Relaxed point defects in FeSi (Pm-3m)

Each is one defect in a periodic cell, named by the atoms that it adds and removes. Nearby atoms may have rearranged, and its site needn't be the most stable one. Unless it was free, the lattice is the bulk crystal's, which may come from another functional.

One Fe vacancy (Fe31Si32), relaxed in r2SCAN:
63
Lattice="5.4538 -5.4538 -5.4538 5.4538 5.4538 -5.4538 5.4538 5.4538 5.4538" pbc="T T T"
Fe 8.187 0.002 -8.182
Si 6.825 -1.363 -6.82
Si 6.825 1.368 -6.82
Si 9.544 1.37 -6.818
Fe 5.458 -2.702 -5.452
Fe 5.458 0.002 -5.452
Fe 8.185 0.003 -5.452
Fe 5.458 2.707 -5.452
Fe 8.182 2.733 -5.453
Fe 10.911 2.729 -5.452
Si 4.151 -4.145 -4.146
Si 4.091 -1.363 -4.085
Si 6.825 -1.363 -4.085
Si 4.091 1.367 -4.085
Si 6.825 1.368 -4.085
Si 9.544 1.369 -4.087
Si 4.151 4.149 -4.146
Si 9.546 4.089 -4.085
Si 12.277 4.089 -4.085
Si 6.764 4.151 -4.146
Fe 2.731 -2.725 -2.726
Fe 5.458 -2.727 -2.728
Fe 2.728 0.002 -2.722
Fe 5.457 0.002 -2.726
Fe 8.188 0.002 -2.723
Fe 2.731 2.729 -2.726
Fe 5.458 2.732 -2.729
Fe 8.185 2.729 -2.726
Fe 10.912 2.726 -2.723
Fe 5.458 5.456 -2.703
Fe 8.182 5.456 -2.727
Fe 10.911 5.456 -2.726
Si 4.092 -1.365 -1.366
Si 6.823 -1.365 -1.366
Si 4.092 1.37 -1.366
Si 6.823 1.369 -1.366
Si 4.091 4.089 -1.364
Si 6.825 4.089 -1.364
Si 9.544 4.09 -1.365
Si 6.825 6.823 -1.364
Si 9.545 6.821 -1.365
Si 1.311 -1.304 -1.305
Si 1.311 1.309 -1.304
Si 9.605 1.309 -1.305
Fe 2.753 0.003 0.002
Fe 5.458 0.002 0.001
Fe 8.163 0.002 0.001
Fe 2.728 2.728 0.001
Fe 5.458 2.729 0.001
Fe 8.187 2.726 0.001
Fe 5.458 5.456 0.001
Fe 8.185 5.456 0.002
Fe 8.188 8.186 0.001
Si 1.31 1.309 1.308
Si 4.093 1.37 1.369
Si 6.823 1.369 1.368
Si 4.091 4.089 1.367
Si 6.825 4.089 1.367
Si 6.825 6.823 1.367
Fe 2.731 2.729 2.728
Fe 5.458 2.732 2.731
Fe 5.458 5.456 2.706
Si 4.151 4.149 4.148

One Si vacancy (Fe32Si31), relaxed in r2SCAN:
63
Lattice="5.4538 -5.4538 -5.4538 5.4538 5.4538 -5.4538 5.4538 5.4538 5.4538" pbc="T T T"
Si 6.821 -1.366 -6.811
Si 6.821 1.366 -6.816
Si 9.553 1.366 -6.821
Fe 5.461 0.012 -5.449
Fe 8.181 0.012 -5.449
Fe 5.461 2.72 -5.449
Fe 8.181 2.72 -5.449
Fe 10.915 2.726 -5.443
Si 4.169 -4.088 -4.089
Si 4.099 -1.366 -4.089
Si 6.821 -1.436 -4.089
Si 4.094 1.366 -4.089
Si 6.821 1.366 -4.089
Si 9.548 1.366 -4.089
Si 4.099 4.097 -4.089
Si 9.543 4.097 -4.089
Si 12.275 4.093 -4.089
Si 6.821 4.167 -4.089
Fe 5.426 -2.693 -2.694
Fe 5.461 0.012 -2.729
Fe 8.181 0.012 -2.729
Fe 5.461 2.72 -2.729
Fe 8.181 2.72 -2.729
Fe 10.915 2.726 -2.735
Fe 5.426 5.424 -2.694
Fe 8.216 5.424 -2.694
Fe 10.921 5.459 -2.729
Fe 13.629 5.459 -2.729
Si 1.367 -1.356 -1.357
Si 4.094 -1.361 -1.362
Si 6.821 -1.366 -1.367
Si 4.09 1.366 -1.357
Si 6.821 1.366 -1.362
Si 9.553 1.366 -1.357
Si 4.094 4.093 -1.362
Si 6.821 4.097 -1.367
Si 9.548 4.093 -1.362
Si 6.821 6.819 -1.437
Si 9.543 6.819 -1.367
Si 1.367 1.366 -1.288
Fe 2.763 -0.03 -0.03
Fe 5.467 0.005 0.005
Fe 8.175 0.005 0.005
Fe 5.467 2.726 0.005
Fe 8.175 2.726 0.005
Fe 2.763 2.761 -0.03
Fe 10.88 2.761 -0.03
Fe 5.461 5.459 0.011
Fe 8.181 5.459 0.011
Fe 8.181 8.18 0.011
Si 4.02 1.366 1.365
Si 6.821 1.366 1.365
Si 4.089 4.088 1.365
Si 6.821 4.093 1.365
Si 6.821 6.819 1.365
Fe 5.467 2.726 2.725
Fe 8.175 2.726 2.725
Fe 5.461 5.459 2.719
Fe 8.182 5.459 2.719
Fe 8.181 8.18 2.719
Fe 2.763 2.761 2.76
Si 4.094 4.093 4.092
Fe 5.426 5.424 5.423
